Relaxed crystal structures

Rb2KFeF6 (Fm-3m), relaxed in r2SCAN+U:
{"group": "Fm-3m", "cell": {"a": 8.871}, "sites": [["Rb", "8c", 0.25, 0.25, 0.25], ["K", "4b", 0.5, 0.5, 0.5], ["Fe", "4a", 0, 0, 0], ["F", "24e", 0.2186, 0, 0]]}

Rb2LiFeF6 (P-3m1), relaxed in r2SCAN+U:
{"group": "P-3m1", "cell": {"a": 5.919, "c": 5.032}, "sites": [["Rb", "2d", "1/3", "2/3", 0.7205], ["Li", "1b", 0, 0, 0.5], ["Fe", "1a", 0, 0, 0], ["F", "6i", 0.1482, 0.8518, 0.2392]]}

Rb3FeF6 (Fm-3m), relaxed in r2SCAN+U:
{"group": "Fm-3m", "cell": {"a": 9.096}, "sites": [["Rb", "8c", 0.25, 0.25, 0.25], ["Rb", "4b", 0.5, 0.5, 0.5], ["Fe", "4a", 0, 0, 0], ["F", "24e", 0.2131, 0, 0]]}

RbNa2FeF6 (Fm-3m), relaxed in r2SCAN+U:
{"group": "Fm-3m", "cell": {"a": 8.976}, "sites": [["Na", "8c", 0.25, 0.25, 0.25], ["Rb", "4b", 0.5, 0.5, 0.5], ["Fe", "4a", 0, 0, 0], ["F", "24e", 0.2149, 0, 0]]}

RbLi2FeF6 (R-3), relaxed in r2SCAN+U:
{"group": "R-3", "cell": {"a": 5.132, "c": 19.425}, "sites": [["Rb", "3a", 0, 0, 0], ["Fe", "3b", 0, 0, 0.5], ["Li", "6c", 0, 0, 0.1744], ["F", "18f", 0.3354, 0.3473, 0.2199]]}
